Relaxed surfaces of InGaCo9Ru9Al16 (Pmmm)

Miller indices refer to the conventional cell with roughly a = 4.1 Å, b = 4.1 Å, c = 26.6 Å. A slab's termination, or an adsorbate's site, needn't be the most stable one. Unless it was free, the lattice is the bulk crystal's, which may come from another functional.

A (001) slab (32 Al, 18 Co, 2 Ga, 2 In and 18 Ru atoms), relaxed in RPBE:
72
Lattice="4.2033 0 0 0 8.3667 0 0 0 41.2888" pbc="T T F"
In 0 6.563 7.166
Ga 2.102 4.03 7.587
Ru 2.102 6.296 8.81
Ru 2.102 1.886 8.889
Co 0 4.17 8.864
Co 0 0.183 8.998
Al 0 2.16 10.349
Al 2.102 4.156 10.33
Al 0 6.275 10.308
Al 2.102 8.284 10.398
Ru 0 0 11.825
Co 2.102 2.084 11.81
Ru 0 4.201 11.814
Co 2.102 6.252 11.808
Al 0 2.097 13.281
Al 2.102 4.174 13.282
Al 0 6.281 13.287
Al 2.102 8.359 13.288
Ru 2.102 2.088 14.747
Co 0 8.365 14.749
Co 0 4.182 14.75
Ru 2.102 6.268 14.752
Al 0 2.09 16.223
Al 2.102 4.178 16.227
Al 0 6.273 16.224
Al 2.102 8.362 16.227
Co 2.102 2.087 17.693
Ru 0 4.181 17.696
Co 2.102 6.271 17.695
Ru 0 8.365 17.695
Al 0 2.089 19.173
Al 2.102 4.179 19.17
Al 0 6.273 19.173
Al 2.102 8.363 19.17
Ru 2.102 2.087 20.645
Co 0 4.181 20.644
Ru 2.102 6.271 20.644
Co 0 8.364 20.645
Al 0 2.09 22.116
Al 2.102 4.179 22.119
Al 0 6.273 22.116
Al 2.102 8.362 22.119
Co 2.102 2.088 23.594
Ru 0 4.182 23.594
Co 2.102 6.271 23.596
Ru 0 8.364 23.593
Al 0 2.09 25.064
Al 2.102 4.179 25.062
Al 0 6.273 25.066
Al 2.102 8.361 25.062
Ru 2.102 2.084 26.537
Co 0 4.182 26.54
Ru 2.102 6.271 26.542
Co 0 8.366 26.539
Al 0 2.098 28.002
Al 2.102 4.176 28.001
Al 0 6.28 28.008
Al 2.102 8.357 28.007
Ru 0 0.018 29.474
Co 2.102 2.069 29.481
Ru 0 4.183 29.464
Co 2.102 6.268 29.479
Al 2.102 4.101 30.891
Al 0 6.343 30.939
Al 0 2.091 30.98
Al 2.102 8.339 30.959
Co 0 4.366 32.291
Ru 2.102 6.069 32.399
Co 0 8.353 32.425
Ru 2.102 2.113 32.479
Ga 2.102 8.213 33.702
In 0 2.38 34.123

A (001) slab with H added as an adsorbate (64 Al, 36 Co, 4 Ga, 1 H, 4 In and 36 Ru atoms), relaxed in RPBE with the first 124 atoms held:
145
Lattice="-8.4066 0 0 -4.2033 -8.3667 0 0 0 41.2888" pbc="T T F"
In -8.407 -1.803 5.916
In -4.203 -1.803 5.916
Ga -10.508 -4.337 6.337
Ga -6.305 -4.337 6.337
Ru -10.508 -6.481 7.639
Ru -6.305 -6.481 7.639
Co -8.407 -4.197 7.614
Co -4.203 -4.197 7.614
Ru -6.305 -2.071 7.56
Ru -2.102 -2.071 7.56
Co -8.407 -8.184 7.748
Co -4.203 -8.184 7.748
Al -8.407 -6.207 9.099
Al -4.203 -6.207 9.099
Al -10.508 -4.211 9.08
Al -6.305 -4.211 9.08
Al -8.407 -2.092 9.058
Al -4.203 -2.092 9.058
Al -6.305 -0.082 9.148
Al -2.102 -0.082 9.148
Co -10.508 -6.283 10.56
Co -6.305 -6.283 10.56
Ru -8.407 -4.166 10.564
Ru -4.203 -4.166 10.564
Co -6.305 -2.115 10.558
Co -2.102 -2.115 10.558
Ru -4.203 0 10.575
Ru 0 0 10.575
Al -8.407 -6.27 12.031
Al -4.203 -6.27 12.031
Al -10.508 -4.193 12.032
Al -6.305 -4.193 12.032
Al -8.407 -2.086 12.037
Al -4.203 -2.086 12.037
Al -6.305 -0.007 12.038
Al -2.102 -0.007 12.038
Ru -10.508 -6.279 13.497
Ru -6.305 -6.279 13.497
Co -8.407 -4.184 13.5
Co -4.203 -4.184 13.5
Ru -6.305 -2.099 13.502
Ru -2.102 -2.099 13.502
Co -4.203 -0.002 13.499
Co 0 -0.002 13.499
Al -8.407 -6.277 14.973
Al -4.203 -6.277 14.973
Al -10.508 -4.189 14.977
Al -6.305 -4.189 14.977
Al -8.407 -2.093 14.974
Al -4.203 -2.093 14.974
Al -6.305 -0.005 14.977
Al -2.102 -0.005 14.977
Co -10.508 -6.279 16.443
Co -6.305 -6.279 16.443
Ru -8.407 -4.186 16.446
Ru -4.203 -4.186 16.446
Co -6.305 -2.095 16.445
Co -2.102 -2.095 16.445
Ru -4.203 -0.002 16.445
Ru 0 -0.002 16.445
Al -8.407 -6.277 17.923
Al -4.203 -6.277 17.923
Al -10.508 -4.188 17.92
Al -6.305 -4.188 17.92
Al -8.407 -2.094 17.923
Al -4.203 -2.094 17.923
Al -6.305 -0.004 17.92
Al -2.102 -0.004 17.92
Ru -10.508 -6.279 19.395
Ru -6.305 -6.279 19.395
Co -8.407 -4.186 19.394
Co -4.203 -4.186 19.394
Ru -6.305 -2.096 19.394
Ru -2.102 -2.096 19.394
Co -8.407 -0.003 19.395
Co -4.203 -0.003 19.395
Al -8.407 -6.277 20.866
Al -4.203 -6.277 20.866
Al -10.508 -4.187 20.869
Al -6.305 -4.187 20.869
Al -8.407 -2.094 20.866
Al -4.203 -2.094 20.866
Al -6.305 -0.005 20.869
Al -2.102 -0.005 20.869
Co -10.508 -6.279 22.344
Co -6.305 -6.279 22.344
Ru -8.407 -4.185 22.344
Ru -4.203 -4.185 22.344
Co -6.305 -2.096 22.346
Co -2.102 -2.096 22.346
Ru -8.407 -0.003 22.343
Ru -4.203 -0.003 22.343
Al -8.407 -6.277 23.814
Al -4.203 -6.277 23.814
Al -10.508 -4.188 23.812
Al -6.305 -4.188 23.812
Al -8.407 -2.094 23.816
Al -4.203 -2.094 23.816
Al -6.305 -0.006 23.812
Al -2.102 -0.006 23.812
Ru -10.508 -6.282 25.287
Ru -6.305 -6.282 25.287
Co -8.407 -4.185 25.29
Co -4.203 -4.185 25.29
Ru -6.305 -2.095 25.292
Ru -2.102 -2.095 25.292
Co -4.203 -0.001 25.289
Co 0 -0.001 25.289
Al -8.407 -6.269 26.752
Al -4.203 -6.269 26.752
Al -10.508 -4.191 26.751
Al -6.305 -4.191 26.751
Al -8.407 -2.086 26.758
Al -4.203 -2.086 26.758
Al -6.305 -0.009 26.757
Al -2.102 -0.009 26.757
Ru -8.407 -8.349 28.224
Ru -4.203 -8.349 28.224
Co -10.508 -6.298 28.231
Co -6.305 -6.298 28.231
Ru -8.407 -4.183 28.214
Ru -4.203 -4.183 28.214
Co -6.305 -2.099 28.229
Co -2.102 -2.099 28.229
Al -10.535 -4.247 29.63
Al -8.41 -6.275 29.722
Al -4.216 -6.282 29.729
Al -6.305 -4.228 29.684
Al -4.184 -2.054 29.738
Al -8.387 -2.038 29.661
Al -6.295 -0.009 29.708
Al -2.099 -0.025 29.707
Co -8.48 -4.028 31.033
Co -4.209 -4.094 31.089
Co -8.405 -8.36 31.17
Ru -6.316 -6.275 31.216
Ru -10.518 -6.229 31.202
Ru -1.987 -2.274 31.154
Ru -6.3 -2.195 31.187
Co -8.39 -0.043 31.162
H -5.121 -3.149 32.075
Ga -6.302 -0.078 32.485
Ga -2.104 -0.143 32.459
In -4.209 -6.057 32.892
In -8.413 -5.982 32.881

A (001) slab with H added as an adsorbate (64 Al, 36 Co, 4 Ga, 1 H, 4 In and 36 Ru atoms), relaxed in RPBE with the first 124 atoms held:
145
Lattice="-8.4066 0 0 -4.2033 -8.3667 0 0 0 41.2888" pbc="T T F"
In -8.407 -1.803 5.916
In -4.203 -1.803 5.916
Ga -10.508 -4.337 6.337
Ga -6.305 -4.337 6.337
Ru -10.508 -6.481 7.639
Ru -6.305 -6.481 7.639
Co -8.407 -4.197 7.614
Co -4.203 -4.197 7.614
Ru -6.305 -2.071 7.56
Ru -2.102 -2.071 7.56
Co -8.407 -8.184 7.748
Co -4.203 -8.184 7.748
Al -8.407 -6.207 9.099
Al -4.203 -6.207 9.099
Al -10.508 -4.211 9.08
Al -6.305 -4.211 9.08
Al -8.407 -2.092 9.058
Al -4.203 -2.092 9.058
Al -6.305 -0.082 9.148
Al -2.102 -0.082 9.148
Co -10.508 -6.283 10.56
Co -6.305 -6.283 10.56
Ru -8.407 -4.166 10.564
Ru -4.203 -4.166 10.564
Co -6.305 -2.115 10.558
Co -2.102 -2.115 10.558
Ru -4.203 0 10.575
Ru 0 0 10.575
Al -8.407 -6.27 12.031
Al -4.203 -6.27 12.031
Al -10.508 -4.193 12.032
Al -6.305 -4.193 12.032
Al -8.407 -2.086 12.037
Al -4.203 -2.086 12.037
Al -6.305 -0.007 12.038
Al -2.102 -0.007 12.038
Ru -10.508 -6.279 13.497
Ru -6.305 -6.279 13.497
Co -8.407 -4.184 13.5
Co -4.203 -4.184 13.5
Ru -6.305 -2.099 13.502
Ru -2.102 -2.099 13.502
Co -4.203 -0.002 13.499
Co 0 -0.002 13.499
Al -8.407 -6.277 14.973
Al -4.203 -6.277 14.973
Al -10.508 -4.189 14.977
Al -6.305 -4.189 14.977
Al -8.407 -2.093 14.974
Al -4.203 -2.093 14.974
Al -6.305 -0.005 14.977
Al -2.102 -0.005 14.977
Co -10.508 -6.279 16.443
Co -6.305 -6.279 16.443
Ru -8.407 -4.186 16.446
Ru -4.203 -4.186 16.446
Co -6.305 -2.095 16.445
Co -2.102 -2.095 16.445
Ru -4.203 -0.002 16.445
Ru 0 -0.002 16.445
Al -8.407 -6.277 17.923
Al -4.203 -6.277 17.923
Al -10.508 -4.188 17.92
Al -6.305 -4.188 17.92
Al -8.407 -2.094 17.923
Al -4.203 -2.094 17.923
Al -6.305 -0.004 17.92
Al -2.102 -0.004 17.92
Ru -10.508 -6.279 19.395
Ru -6.305 -6.279 19.395
Co -8.407 -4.186 19.394
Co -4.203 -4.186 19.394
Ru -6.305 -2.096 19.394
Ru -2.102 -2.096 19.394
Co -8.407 -0.003 19.395
Co -4.203 -0.003 19.395
Al -8.407 -6.277 20.866
Al -4.203 -6.277 20.866
Al -10.508 -4.187 20.869
Al -6.305 -4.187 20.869
Al -8.407 -2.094 20.866
Al -4.203 -2.094 20.866
Al -6.305 -0.005 20.869
Al -2.102 -0.005 20.869
Co -10.508 -6.279 22.344
Co -6.305 -6.279 22.344
Ru -8.407 -4.185 22.344
Ru -4.203 -4.185 22.344
Co -6.305 -2.096 22.346
Co -2.102 -2.096 22.346
Ru -8.407 -0.003 22.343
Ru -4.203 -0.003 22.343
Al -8.407 -6.277 23.814
Al -4.203 -6.277 23.814
Al -10.508 -4.188 23.812
Al -6.305 -4.188 23.812
Al -8.407 -2.094 23.816
Al -4.203 -2.094 23.816
Al -6.305 -0.006 23.812
Al -2.102 -0.006 23.812
Ru -10.508 -6.282 25.287
Ru -6.305 -6.282 25.287
Co -8.407 -4.185 25.29
Co -4.203 -4.185 25.29
Ru -6.305 -2.095 25.292
Ru -2.102 -2.095 25.292
Co -4.203 -0.001 25.289
Co 0 -0.001 25.289
Al -8.407 -6.269 26.752
Al -4.203 -6.269 26.752
Al -10.508 -4.191 26.751
Al -6.305 -4.191 26.751
Al -8.407 -2.086 26.758
Al -4.203 -2.086 26.758
Al -6.305 -0.009 26.757
Al -2.102 -0.009 26.757
Ru -8.407 -8.349 28.224
Ru -4.203 -8.349 28.224
Co -10.508 -6.298 28.231
Co -6.305 -6.298 28.231
Ru -8.407 -4.183 28.214
Ru -4.203 -4.183 28.214
Co -6.305 -2.099 28.229
Co -2.102 -2.099 28.229
Al -4.203 -2.045 29.631
Al -8.407 -6.277 29.721
Al -4.203 -6.29 29.718
Al -10.501 -4.22 29.658
Al -6.312 -4.22 29.658
Al -6.308 -0.021 29.713
Al -2.099 -0.021 29.713
Al -8.407 -2.045 29.753
Co -8.407 -4.085 31.031
Co -4.203 -4.072 31.033
Ru -10.506 -6.228 31.205
Ru -6.308 -6.228 31.205
Ru -6.195 -2.215 31.193
Ru -2.212 -2.215 31.193
Co -8.407 -0.016 31.175
Co -4.203 -0.015 31.171
H -4.203 -2.536 31.683
Ga -6.324 -0.073 32.477
Ga -2.082 -0.073 32.477
In -8.407 -6.021 32.893
In -4.203 -5.989 32.888

A (001) slab with H added as an adsorbate (64 Al, 36 Co, 4 Ga, 1 H, 4 In and 36 Ru atoms), relaxed in RPBE with the first 124 atoms held:
145
Lattice="-8.4066 0 0 -4.2033 -8.3667 0 0 0 41.2888" pbc="T T F"
In -8.407 -1.803 5.916
In -4.203 -1.803 5.916
Ga -10.508 -4.337 6.337
Ga -6.305 -4.337 6.337
Ru -10.508 -6.481 7.639
Ru -6.305 -6.481 7.639
Co -8.407 -4.197 7.614
Co -4.203 -4.197 7.614
Ru -6.305 -2.071 7.56
Ru -2.102 -2.071 7.56
Co -8.407 -8.184 7.748
Co -4.203 -8.184 7.748
Al -8.407 -6.207 9.099
Al -4.203 -6.207 9.099
Al -10.508 -4.211 9.08
Al -6.305 -4.211 9.08
Al -8.407 -2.092 9.058
Al -4.203 -2.092 9.058
Al -6.305 -0.082 9.148
Al -2.102 -0.082 9.148
Co -10.508 -6.283 10.56
Co -6.305 -6.283 10.56
Ru -8.407 -4.166 10.564
Ru -4.203 -4.166 10.564
Co -6.305 -2.115 10.558
Co -2.102 -2.115 10.558
Ru -4.203 0 10.575
Ru 0 0 10.575
Al -8.407 -6.27 12.031
Al -4.203 -6.27 12.031
Al -10.508 -4.193 12.032
Al -6.305 -4.193 12.032
Al -8.407 -2.086 12.037
Al -4.203 -2.086 12.037
Al -6.305 -0.007 12.038
Al -2.102 -0.007 12.038
Ru -10.508 -6.279 13.497
Ru -6.305 -6.279 13.497
Co -8.407 -4.184 13.5
Co -4.203 -4.184 13.5
Ru -6.305 -2.099 13.502
Ru -2.102 -2.099 13.502
Co -4.203 -0.002 13.499
Co 0 -0.002 13.499
Al -8.407 -6.277 14.973
Al -4.203 -6.277 14.973
Al -10.508 -4.189 14.977
Al -6.305 -4.189 14.977
Al -8.407 -2.093 14.974
Al -4.203 -2.093 14.974
Al -6.305 -0.005 14.977
Al -2.102 -0.005 14.977
Co -10.508 -6.279 16.443
Co -6.305 -6.279 16.443
Ru -8.407 -4.186 16.446
Ru -4.203 -4.186 16.446
Co -6.305 -2.095 16.445
Co -2.102 -2.095 16.445
Ru -4.203 -0.002 16.445
Ru 0 -0.002 16.445
Al -8.407 -6.277 17.923
Al -4.203 -6.277 17.923
Al -10.508 -4.188 17.92
Al -6.305 -4.188 17.92
Al -8.407 -2.094 17.923
Al -4.203 -2.094 17.923
Al -6.305 -0.004 17.92
Al -2.102 -0.004 17.92
Ru -10.508 -6.279 19.395
Ru -6.305 -6.279 19.395
Co -8.407 -4.186 19.394
Co -4.203 -4.186 19.394
Ru -6.305 -2.096 19.394
Ru -2.102 -2.096 19.394
Co -8.407 -0.003 19.395
Co -4.203 -0.003 19.395
Al -8.407 -6.277 20.866
Al -4.203 -6.277 20.866
Al -10.508 -4.187 20.869
Al -6.305 -4.187 20.869
Al -8.407 -2.094 20.866
Al -4.203 -2.094 20.866
Al -6.305 -0.005 20.869
Al -2.102 -0.005 20.869
Co -10.508 -6.279 22.344
Co -6.305 -6.279 22.344
Ru -8.407 -4.185 22.344
Ru -4.203 -4.185 22.344
Co -6.305 -2.096 22.346
Co -2.102 -2.096 22.346
Ru -8.407 -0.003 22.343
Ru -4.203 -0.003 22.343
Al -8.407 -6.277 23.814
Al -4.203 -6.277 23.814
Al -10.508 -4.188 23.812
Al -6.305 -4.188 23.812
Al -8.407 -2.094 23.816
Al -4.203 -2.094 23.816
Al -6.305 -0.006 23.812
Al -2.102 -0.006 23.812
Ru -10.508 -6.282 25.287
Ru -6.305 -6.282 25.287
Co -8.407 -4.185 25.29
Co -4.203 -4.185 25.29
Ru -6.305 -2.095 25.292
Ru -2.102 -2.095 25.292
Co -4.203 -0.001 25.289
Co 0 -0.001 25.289
Al -8.407 -6.269 26.752
Al -4.203 -6.269 26.752
Al -10.508 -4.191 26.751
Al -6.305 -4.191 26.751
Al -8.407 -2.086 26.758
Al -4.203 -2.086 26.758
Al -6.305 -0.009 26.757
Al -2.102 -0.009 26.757
Ru -8.407 -8.349 28.224
Ru -4.203 -8.349 28.224
Co -10.508 -6.298 28.231
Co -6.305 -6.298 28.231
Ru -8.407 -4.183 28.214
Ru -4.203 -4.183 28.214
Co -6.305 -2.099 28.229
Co -2.102 -2.099 28.229
Al -10.508 -4.238 29.647
Al -8.403 -6.268 29.728
Al -4.206 -6.268 29.728
Al -6.305 -4.263 29.671
Al -8.416 -2.04 29.699
Al -4.193 -2.04 29.699
Al -6.305 -0.028 29.702
Al -2.102 -0.022 29.695
Co -8.426 -4.023 31.078
Co -4.184 -4.023 31.078
Ru -6.305 -2.257 31.139
Ru -10.508 -6.261 31.204
Ru -6.305 -6.284 31.232
Ru -2.102 -2.279 31.219
Co -8.401 -0.008 31.161
Co -4.209 -0.008 31.161
Ga -2.102 -0.162 32.46
Ga -6.305 -0.136 32.464
H -2.102 -2.904 32.732
In -8.412 -6.038 32.884
In -4.198 -6.038 32.884
